Relaxed crystal structures

YCu3Sb3 (P63/mmc), relaxed in r2SCAN+rVV10:
{"group": "P6_3/mmc", "cell": {"a": 4.388, "c": 18.383}, "sites": [["Y", "2a", 0, 0, 0], ["Cu", "2c", "1/3", "2/3", 0.25], ["Cu", "4f", "1/3", "2/3", 0.5965], ["Sb", "2d", "1/3", "2/3", 0.75], ["Sb", "4f", "1/3", "2/3", 0.104]]}

YCu3Sb3 (P4/nmm), relaxed in r2SCAN+rVV10:
{"group": "P4/nmm", "origin": 2, "cell": {"a": 4.197, "c": 15.786}, "sites": [["Y", "2c", 0.25, 0.25, 0.155], ["Sb", "2a", 0.75, 0.25, 0], ["Sb", "2c", 0.25, 0.25, 0.7807], ["Sb", "2c", 0.25, 0.25, 0.4258], ["Cu", "4f", 0.75, 0.25, 0.3214], ["Cu", "2c", 0.25, 0.25, 0.5899]]}

YCu3Sb3 (P4/nmm), relaxed in r2SCAN+rVV10:
{"group": "P4/nmm", "origin": 2, "cell": {"a": 4.422, "c": 14.568}, "sites": [["Cu", "2a", 0.75, 0.25, 0], ["Sb", "2c", 0.25, 0.25, 0.1032], ["Y", "2c", 0.25, 0.25, 0.8405], ["Sb", "4f", 0.75, 0.25, 0.3211], ["Cu", "2c", 0.25, 0.25, 0.4257], ["Cu", "2b", 0.75, 0.25, 0.5]]}

YCu3Sb3 (P4/nmm), relaxed in r2SCAN+rVV10:
{"group": "P4/nmm", "origin": 2, "cell": {"a": 4.17, "c": 79.863}, "sites": [["Y", "2c", 0.25, 0.25, 0.0313], ["Y", "2c", 0.25, 0.25, 0.1591], ["Y", "2c", 0.25, 0.25, 0.2866], ["Y", "2c", 0.25, 0.25, 0.9034], ["Y", "2c", 0.25, 0.25, 0.7756], ["Sb", "2a", 0.75, 0.25, 0], ["Sb", "4f", 0.75, 0.25, 0.1279], ["Sb", "4f", 0.75, 0.25, 0.2557], ["Sb", "2c", 0.25, 0.25, 0.9563], ["Sb", "2c", 0.25, 0.25, 0.8283], ["Sb", "2c", 0.25, 0.25, 0.7003], ["Sb", "2c", 0.25, 0.25, 0.6292], ["Sb", "2c", 0.25, 0.25, 0.5572], ["Sb", "2c", 0.25, 0.25, 0.0842], ["Sb", "2c", 0.25, 0.25, 0.2121], ["Sb", "2c", 0.25, 0.25, 0.3411], ["Sb", "2c", 0.25, 0.25, 0.4129], ["Sb", "2c", 0.25, 0.25, 0.485], ["Cu", "2c", 0.25, 0.25, 0.6621], ["Cu", "2c", 0.25, 0.25, 0.5898], ["Cu", "2c", 0.25, 0.25, 0.5177], ["Cu", "2c", 0.25, 0.25, 0.3734], ["Cu", "2c", 0.25, 0.25, 0.4457], ["Cu", "4f", 0.75, 0.25, 0.064], ["Cu", "4f", 0.75, 0.25, 0.1919], ["Cu", "4f", 0.75, 0.25, 0.3201], ["Cu", "4f", 0.75, 0.25, 0.3918], ["Cu", "4f", 0.75, 0.25, 0.4639]]}

YCu3Sb3 (P63/m), relaxed in r2SCAN+rVV10:
{"group": "P6_3/m", "cell": {"a": 8.919, "c": 4.024}, "sites": [["Y", "2c", "1/3", "2/3", 0.25], ["Sb", "6h", 0.4027, 0.3423, 0.25], ["Cu", "6h", 0.8065, 0.8754, 0.25]]}

YCu3Sb3 (P4/nmm), relaxed in r2SCAN+rVV10:
{"group": "P4/nmm", "origin": 2, "cell": {"a": 4.345, "c": 15.788}, "sites": [["Y", "2c", 0.25, 0.25, 0.1919], ["Sb", "2a", 0.75, 0.25, 0], ["Sb", "2c", 0.25, 0.25, 0.7495], ["Sb", "2c", 0.25, 0.25, 0.4326], ["Cu", "4f", 0.75, 0.25, 0.3411], ["Cu", "2c", 0.25, 0.25, 0.9055]]}

YCu3Sb3 (Pmn21), relaxed in r2SCAN+rVV10:
{"group": "Pmn2_1", "cell": {"a": 4.209, "b": 46.153, "c": 4.324}, "sites": [["Y", "2a", 0, 0.0532, 0], ["Y", "2a", 0, 0.2672, 0.0309], ["Y", "2a", 0, 0.8386, 0.0358], ["Cu", "2a", 0, 0.1078, 0.5443], ["Cu", "2a", 0, 0.3237, 0.6489], ["Cu", "2a", 0, 0.4126, 0.999], ["Cu", "2a", 0, 0.4411, 0.5018], ["Cu", "2a", 0, 0.531, 0.1465], ["Cu", "2a", 0, 0.5595, 0.646], ["Cu", "2a", 0, 0.6495, 0.0065], ["Cu", "2a", 0, 0.6771, 0.5133], ["Cu", "2a", 0, 0.8929, 0.4918], ["Sb", "2a", 0, 0.0002, 0.5023], ["Sb", "2a", 0, 0.1413, 0.0388], ["Sb", "2a", 0, 0.215, 0.5344], ["Sb", "2a", 0, 0.3579, 0.1304], ["Sb", "2a", 0, 0.4753, 0.02], ["Sb", "2a", 0, 0.594, 0.1286], ["Sb", "2a", 0, 0.7107, 0.0255], ["Sb", "2a", 0, 0.7853, 0.5342], ["Sb", "2a", 0, 0.9262, 0.9969]]}
